Relaxed structures: P4/mmm BaNb4O6(001) on I41/amd Mo2N(001)

1 cell of BaNb4O6(001) on 1 of Mo2N(001), with [010] along [100]; the film is strained by +1.8% and +1.8% in the plane and −1.2% along its normal. The learned potential PET-MAD placed the film on the substrate, for up to three pairs of terminations. DFT then relaxed up to 6 Å on each side of the interface, with the rest of the substrate held and the rest of the film rigid, and the same atoms of each slab alone.

The strained slab of P4/mmm BaNb4O6(001) alone (2 Ba, 8 Nb and 12 O atoms), relaxed in r2SCAN+rVV10:
22
Lattice="4.2552 0 0 0 4.2552 0 0 0 28" pbc="T T F"
O 2.204 0.005 6.909
O 0.076 2.133 6.909
Nb 0.076 0.005 7.013
Nb 2.204 0.005 8.946
Nb 0.076 2.127 8.946
O 2.204 2.133 9.007
Nb 0.076 0.006 10.981
O 2.204 0.004 11.07
O 0.076 2.134 11.07
O 0.076 0.006 13.023
Ba 2.203 2.134 13.022
O 2.203 0.004 14.975
O 0.076 2.134 14.974
Nb 0.075 0.006 15.079
Nb 2.205 0.005 17.066
Nb 0.076 2.131 17.065
O 2.202 2.131 17.09
Nb 0.075 0.007 19.08
O 2.201 0.005 19.185
O 0.075 2.133 19.186
Ba 2.204 2.134 20.955
O 0.068 0.008 21.092
